Relaxed structures: P21/m Ta2Se3(10-1) on R-3m NaTlO2(10-14)

2 cells of Ta2Se3(10-1) on 3 of NaTlO2(10-14), with [010] along [20-2-1]; the film is strained by +1.6% and −2.5% in the plane and +0.4% along its normal. The learned potential PET-MAD placed the film on the substrate, for up to three pairs of terminations. DFT then relaxed up to 6 Å on each side of the interface, with the rest of the substrate held and the rest of the film rigid, and the same atoms of each slab alone.

The interface (30 Na, 60 O, 24 Se, 16 Ta and 30 Tl atoms), relaxed in r2SCAN+rVV10:
160
Lattice="0 6.6583 0 -10.0696 0 0 0 0 48" pbc="T T F"
Na -8.389 4.779 7.045
Na -5.032 4.779 7.045
Na -1.676 4.779 7.045
O -10.062 6.567 7.015
O -6.706 6.567 7.015
O -3.349 6.567 7.015
Tl -8.388 1.352 7.126
Tl -5.031 1.352 7.126
Tl -1.675 1.352 7.126
O -6.72 2.926 7.132
O -3.363 2.926 7.132
O -0.007 2.926 7.132
O -8.392 1.545 9.435
O -5.035 1.545 9.435
O -1.679 1.545 9.435
Tl -6.713 3.103 9.456
Tl -3.357 3.103 9.456
Tl 0 3.103 9.456
O -8.392 4.68 9.509
O -5.036 4.68 9.509
O -1.679 4.68 9.509
Na -6.714 6.441 9.474
Na -3.357 6.441 9.474
Na -0.001 6.441 9.474
Na -8.391 1.472 11.822
Na -5.035 1.472 11.822
Na -1.678 1.472 11.822
O -6.713 3.227 11.758
O -3.357 3.227 11.758
O 0 3.227 11.758
Tl -8.391 4.801 11.822
Tl -5.035 4.801 11.822
Tl -1.678 4.801 11.822
O -6.713 6.375 11.887
O -3.357 6.375 11.887
O 0 6.375 11.887
O -8.391 4.919 14.121
O -5.035 4.919 14.121
O -1.678 4.919 14.121
Na -6.713 3.164 14.186
Na -3.357 3.164 14.186
Na 0 3.164 14.186
Tl -6.713 6.493 14.186
Tl -3.357 6.493 14.186
Tl 0 6.493 14.186
O -8.391 1.409 14.251
O -5.035 1.409 14.251
O -1.678 1.409 14.251
Tl -8.391 1.527 16.55
Tl -5.035 1.527 16.55
Tl -1.678 1.527 16.55
Na -8.391 4.856 16.55
Na -5.035 4.856 16.55
Na -1.678 4.856 16.55
O -6.713 6.612 16.485
O -3.357 6.612 16.485
O 0 6.612 16.485
O -6.713 3.101 16.614
O -3.357 3.101 16.614
O 0 3.101 16.614
O -8.391 1.645 18.849
O -5.035 1.645 18.849
O -1.678 1.645 18.849
Tl -6.713 3.219 18.913
Tl -3.357 3.219 18.913
Tl 0 3.219 18.913
Na -6.713 6.548 18.913
Na -3.357 6.548 18.913
Na 0 6.548 18.913
O -8.391 4.793 18.978
O -5.035 4.793 18.978
O -1.678 4.793 18.978
O -6.713 3.337 21.212
O -3.357 3.337 21.212
O 0 3.337 21.212
Na -8.391 1.582 21.277
Na -5.035 1.582 21.277
Na -1.678 1.582 21.277
Tl -8.391 4.911 21.277
Tl -5.035 4.911 21.277
Tl -1.678 4.911 21.277
O -6.713 6.485 21.342
O -3.357 6.485 21.342
O 0 6.485 21.342
Na -6.713 3.274 23.64
Na -3.357 3.274 23.64
Na 0 3.274 23.64
O -8.391 5.029 23.576
O -5.035 5.029 23.576
O -1.678 5.029 23.576
Tl -6.713 6.603 23.64
Tl -3.357 6.603 23.64
Tl 0 6.603 23.64
O -8.391 1.519 23.705
O -5.035 1.519 23.705
O -1.678 1.519 23.705
O 0 0.051 25.924
O -3.386 3.164 25.938
Na -5.033 4.942 25.933
O -6.681 0.124 26
O -3.435 0.052 26.016
Tl -1.668 1.643 25.995
Tl -5.017 1.657 25.956
O -10.03 3.192 26.025
Na -1.672 4.926 25.974
Tl -8.4 1.646 26.052
Na -8.394 4.973 26.064
O -6.619 3.19 26.3
O -1.727 1.735 28.228
O -8.553 1.816 28.34
O -1.687 4.782 28.314
Tl -3.443 3.313 28.375
Tl -0.075 3.365 28.38
Na -0.077 6.603 28.413
O -8.433 4.859 28.451
Na -3.077 6.562 28.496
Tl -6.846 3.413 28.606
Na -7.149 0.144 28.937
O -5.773 5.324 29.916
O -5.907 2.038 30.063
Se -0.632 5.45 31.33
Se -3.686 0.444 31.384
Se -3.587 3.737 31.421
Se -0.483 2.111 31.56
Ta -5.654 5.274 31.715
Ta -5.731 2.226 31.97
Se -7.732 3.813 31.985
Se -7.63 0.39 32.05
Ta -2.498 2.085 33.072
Ta -2.463 5.46 33.074
Ta -9.999 0.233 33.314
Ta -10.015 3.997 33.313
Ta -6.782 0.635 34.434
Ta -6.78 3.621 34.382
Se -4.957 5.464 34.382
Se -4.774 2.122 34.511
Se -1.882 0.448 34.922
Se -1.903 3.766 34.897
Se -8.833 2.125 35.082
Se -8.674 5.448 35.142
Se -6.604 0.458 37.343
Se -6.604 3.787 37.343
Se -3.473 2.122 37.438
Se -3.473 5.451 37.438
Se -0.515 0.458 37.685
Se -0.515 3.787 37.685
Ta -8.627 2.121 37.979
Ta -8.627 5.45 37.979
Ta -5.372 2.122 39.114
Ta -5.372 5.452 39.114
Ta -2.849 0.456 39.248
Ta -2.849 3.785 39.248
Ta -9.65 0.462 40.018
Ta -9.65 3.791 40.018
Se -7.775 2.124 40.499
Se -7.775 5.453 40.499
Se -1.475 2.124 40.836
Se -1.475 5.453 40.836
Se -4.745 0.462 40.964
Se -4.745 3.791 40.964

The strained slab of P21/m Ta2Se3(10-1) alone (24 Se and 16 Ta atoms), relaxed in r2SCAN+rVV10:
40
Lattice="0 6.6583 0 -10.0696 0 0 0 0 23.04" pbc="T T F"
Se -0.645 5.496 6.635
Se -3.856 0.507 6.785
Se -0.571 2.166 6.778
Se -3.858 3.829 6.778
Se -7.61 0.491 7.248
Se -7.611 3.843 7.248
Ta -5.705 2.168 7.701
Ta -5.694 5.496 7.707
Ta -2.487 2.179 8.426
Ta -2.458 5.49 8.41
Ta -10.035 0.377 8.571
Ta -10.04 3.953 8.571
Ta -6.761 0.501 9.746
Ta -6.762 3.833 9.746
Se -4.805 2.168 10.047
Se -4.8 5.496 10.051
Se -1.862 0.507 10.233
Se -1.86 3.831 10.243
Se -8.776 2.166 10.371
Se -8.768 5.496 10.419
Se -6.605 0.498 12.718
Se -6.605 3.827 12.718
Se -3.473 2.162 12.813
Se -3.473 5.491 12.813
Se -0.515 0.498 13.059
Se -0.515 3.827 13.059
Ta -8.627 2.161 13.353
Ta -8.627 5.49 13.353
Ta -5.372 2.162 14.488
Ta -5.372 5.492 14.488
Ta -2.849 0.496 14.623
Ta -2.849 3.825 14.623
Ta -9.651 0.502 15.393
Ta -9.651 3.831 15.393
Se -7.775 2.164 15.874
Se -7.775 5.494 15.874
Se -1.475 2.164 16.211
Se -1.475 5.493 16.211
Se -4.745 0.502 16.339
Se -4.745 3.831 16.339
